Relaxed structures: R-3c Cr2O3(0001) on P63/mmc BN(0001)

1 cell of Cr2O3(0001) on 4 of BN(0001), with [11-20] along [11-20]; the film is strained by +1.2% and +1.2% in the plane and −0.8% along its normal. The learned potential PET-MAD placed the film on the substrate, for up to three pairs of terminations. DFT then relaxed up to 6 Å on each side of the interface, with the rest of the substrate held and the rest of the film rigid, and the same atoms of each slab alone.

The interface (24 B, 16 Cr, 24 N and 24 O atoms), relaxed in r2SCAN+rVV10:
88
Lattice="5.0046 0 0 -2.5023 4.3341 0 0 0 50.4" pbc="T T F"
N 1.268 0.723 7.536
N 3.77 0.723 7.536
B 0.017 1.445 7.536
B 2.519 1.445 7.536
N 0.016 2.89 7.536
N 2.519 2.89 7.536
B -1.234 3.612 7.536
B 1.268 3.612 7.536
B 1.242 0.713 10.859
B 3.744 0.713 10.859
N -0.01 1.436 10.859
N 2.493 1.436 10.859
B -0.01 2.88 10.859
B 2.493 2.88 10.859
N -1.261 3.603 10.859
N 1.241 3.603 10.859
N 1.251 0.722 14.228
N 3.753 0.722 14.228
B 0 1.445 14.228
B 2.502 1.445 14.228
N 0 2.889 14.228
N 2.502 2.889 14.228
B -1.251 3.612 14.228
B 1.251 3.612 14.228
B 1.251 0.722 17.463
B 3.753 0.722 17.463
N 0 1.445 17.463
N 2.502 1.445 17.463
B 0 2.889 17.463
B 2.502 2.889 17.463
N -1.251 3.612 17.463
N 1.251 3.612 17.463
N 1.254 0.724 20.782
N 3.756 0.724 20.78
B 0.003 1.446 20.782
B 2.505 1.446 20.782
N 0.003 2.891 20.782
N 2.505 2.891 20.782
B -1.248 3.613 20.781
B 1.254 3.614 20.782
B 1.25 0.739 24.031
B 3.75 0.73 24.022
N -0.002 1.45 24.007
N 2.501 1.454 24.006
B 0.004 2.891 24.031
B 2.49 2.893 24.031
N 1.246 3.62 24.006
N -1.254 3.619 24.087
Cr -1.261 3.62 26.751
O 2.067 0.839 27.113
O -0.328 2.128 27.113
O 1.986 3.558 27.113
Cr 3.744 0.731 28.086
Cr 1.242 2.175 28.324
O 0.293 0.741 29.34
O 2.958 2.071 29.34
O 0.474 3.714 29.34
Cr -1.261 3.62 30.269
Cr 3.744 0.731 30.649
O 2.012 0.617 31.574
O -0.493 2.287 31.573
O 2.207 3.622 31.574
Cr 1.242 2.175 32.506
Cr -1.261 3.62 32.893
O 0.472 0.845 33.826
O 2.779 2.173 33.826
O 0.474 3.508 33.825
Cr 3.744 0.731 34.76
Cr 1.242 2.175 35.144
O 2.207 0.733 36.08
O -0.491 2.061 36.08
O 2.009 3.732 36.079
Cr -1.261 3.62 37.012
Cr 3.744 0.731 37.399
O 0.474 0.619 38.331
O 2.974 2.29 38.332
O 0.277 3.618 38.331
Cr 1.241 2.176 39.154
Cr -1.261 3.62 39.745
O 2.018 0.838 40.584
O -0.304 2.172 40.583
O 2.013 3.514 40.585
Cr 3.744 0.73 41.575
Cr 1.24 2.174 41.932
O 0.302 0.788 42.815
O 2.911 2.056 42.812
O 0.509 3.681 42.815
Cr -1.26 3.62 42.946

The strained slab of R-3c Cr2O3(0001) alone (16 Cr and 24 O atoms), relaxed in r2SCAN+rVV10:
40
Lattice="5.0046 0 0 -2.5023 4.3341 0 0 0 30.24" pbc="T T F"
Cr -1.26 3.62 6.874
O 2.064 0.827 7.275
O -0.336 2.137 7.275
O 1.999 3.561 7.275
Cr 3.744 0.73 8.25
Cr 1.242 2.175 8.483
O 0.293 0.743 9.506
O 2.957 2.07 9.505
O 0.476 3.713 9.505
Cr -1.261 3.62 10.437
Cr 3.744 0.73 10.815
O 2.011 0.616 11.742
O -0.494 2.287 11.741
O 2.207 3.622 11.742
Cr 1.242 2.175 12.674
Cr -1.261 3.62 13.061
O 0.472 0.845 13.994
O 2.779 2.173 13.993
O 0.474 3.508 13.993
Cr 3.744 0.73 14.928
Cr 1.241 2.175 15.312
O 2.207 0.733 16.247
O -0.491 2.061 16.248
O 2.009 3.732 16.247
Cr -1.261 3.62 17.18
Cr 3.744 0.73 17.566
O 0.474 0.618 18.498
O 2.974 2.289 18.499
O 0.276 3.618 18.499
Cr 1.241 2.175 19.322
Cr -1.261 3.62 19.913
O 2.017 0.838 20.752
O -0.304 2.171 20.751
O 2.013 3.514 20.753
Cr 3.743 0.73 21.742
Cr 1.24 2.174 22.099
O 0.302 0.787 22.982
O 2.911 2.056 22.98
O 0.509 3.681 22.983
Cr -1.26 3.619 23.113
